Relaxed structures from a DFT study of gaseous Ti(CH2SiMe3)Cl3; name: trichloro(trimethylsilylmethyl)titanium

They can include metastable forms and fragments. An ion may have rearranged or come apart. Learned potentials proposed many of the starting structures.

The neutral form of Ti(CH2SiMe3)Cl3 (4 C, 3 Cl, 11 H, 1 Si and 1 Ti atoms, singlet), relaxed in ωB97X-D3(BJ):
20
pbc="F F F"
Ti 0.992 0.225 2.487
C -1.701 -1.173 -0.385
Si -0.249 -0.011 -0.561
C 1.32 -0.966 -0.91
C -0.558 1.191 -1.964
C -0.098 1.003 1.027
H -1.564 -1.869 0.456
H -2.636 -0.614 -0.219
H -1.824 -1.77 -1.303
H 1.211 -1.509 -1.864
H 2.189 -0.297 -1
H 1.541 -1.708 -0.128
H 0.285 1.89 -2.08
H -0.684 0.652 -2.917
H -1.47 1.784 -1.787
H -1.094 1.191 1.467
H 0.398 1.974 0.843
Cl 0.514 1.394 4.264
Cl 3.074 0.464 1.885
Cl 0.354 -1.852 2.688

The cation of Ti(CH2SiMe3)Cl3 (4 C, 3 Cl, 11 H, 1 Si and 1 Ti atoms, charge +1, doublet), relaxed in ωB97X-D3(BJ):
20
pbc="F F F"
Ti 0.31 0.183 2.578
C -1.693 -1.063 -0.778
Si -0.101 -0.165 -0.547
C 1.43 -1.195 -0.524
C 0.07 1.252 -1.845
C -0.199 1.207 0.768
H -1.798 -1.913 -0.09
H -2.559 -0.396 -0.653
H -1.724 -1.464 -1.805
H 1.497 -1.723 -1.49
H 2.339 -0.589 -0.404
H 1.409 -1.965 0.262
H 1.021 1.792 -1.765
H 0.071 0.61 -2.749
H -0.786 1.936 -1.879
H -1.19 1.682 0.819
H 0.605 1.96 0.819
Cl -0.536 1.479 4.037
Cl 2.441 0.123 2.672
Cl -0.607 -1.749 2.574

The anion of Ti(CH2SiMe3)Cl3 (4 C, 3 Cl, 11 H, 1 Si and 1 Ti atoms, charge -1, doublet), relaxed in ωB97X-D3(BJ):
20
pbc="F F F"
Ti -2.043 -1.683 -0.693
C 0.694 2.166 0.82
Si 0.368 0.401 0.217
C 1.537 -0.733 1.158
C 0.83 0.36 -1.604
C -1.386 -0.099 0.519
H 1.746 2.46 0.663
H 0.055 2.884 0.279
H 0.468 2.259 1.895
H 1.396 -1.776 0.835
H 2.59 -0.454 0.981
H 1.346 -0.68 2.243
H 0.142 0.98 -2.202
H 0.775 -0.665 -2.003
H 1.857 0.735 -1.752
H -2.077 0.742 0.317
H -1.504 -0.385 1.581
Cl -3.911 -2.402 0.437
Cl -2.481 -0.821 -2.783
Cl -0.404 -3.29 -0.908

The neutral form of Ti(CH2SiMe3)Cl2 (4 C, 2 Cl, 11 H, 1 Si and 1 Ti atoms, doublet), relaxed in ωB97X-D3(BJ):
19
pbc="F F F"
Ti -1.172 -0.587 2.24
C 2.022 0.332 -0.052
Si 0.184 0.239 -0.366
C -0.313 -1.581 -0.478
C -0.282 1.069 -1.975
C -0.728 1.016 1.08
H 2.277 -0.137 0.912
H 2.364 1.379 -0.02
H 2.587 -0.186 -0.843
H 0.089 -2.011 -1.41
H -1.407 -1.724 -0.507
H 0.098 -2.193 0.345
H 0.245 0.606 -2.825
H -0.023 2.139 -1.953
H -1.365 0.987 -2.161
H -0.118 1.784 1.583
H -1.69 1.453 0.756
Cl -3.277 -1.307 2.157
Cl 0.509 -1.279 3.517

The cation of Ti(CH2SiMe3)Cl2 (4 C, 2 Cl, 11 H, 1 Si and 1 Ti atoms, charge +1, singlet), relaxed in ωB97X-D3(BJ):
19
pbc="F F F"
Ti -1.619 -0.947 1.005
C -0.678 -1.049 -0.958
Si 0.456 0.356 -0.089
C 2.15 -0.374 -0.05
C 0.158 1.875 -1.092
C -0.352 0.428 1.608
H -1.732 -0.818 -1.237
H -0.161 -1.057 -1.928
H -0.601 -2.11 -0.625
H 2.168 -1.32 0.513
H 2.527 -0.564 -1.067
H 2.843 0.325 0.443
H 0.485 1.738 -2.134
H 0.726 2.718 -0.667
H -0.908 2.154 -1.094
H 0.286 0.075 2.433
H -0.848 1.383 1.838
Cl -1.321 -2.721 2.166
Cl -3.58 -0.091 0.936

The anion of Ti(CH2SiMe3)Cl2 (4 C, 2 Cl, 11 H, 1 Si and 1 Ti atoms, charge -1, triplet), relaxed in ωB97X-D3(BJ):
19
pbc="F F F"
Ti -2.564 -1.108 0.879
C 0.339 1.468 1.13
Si 0.444 0.058 -0.118
C -0.284 0.665 -1.748
C 2.294 -0.225 -0.439
C -0.445 -1.422 0.491
H 0.743 1.153 2.108
H 0.91 2.35 0.793
H -0.71 1.772 1.279
H -0.252 -0.132 -2.51
H 0.273 1.533 -2.14
H -1.337 0.962 -1.612
H 2.803 -0.548 0.484
H 2.44 -1.016 -1.194
H 2.793 0.691 -0.803
H -0.371 -2.254 -0.24
H -0.002 -1.778 1.443
Cl -3.603 0.957 0.47
Cl -3.472 -3.127 1.727
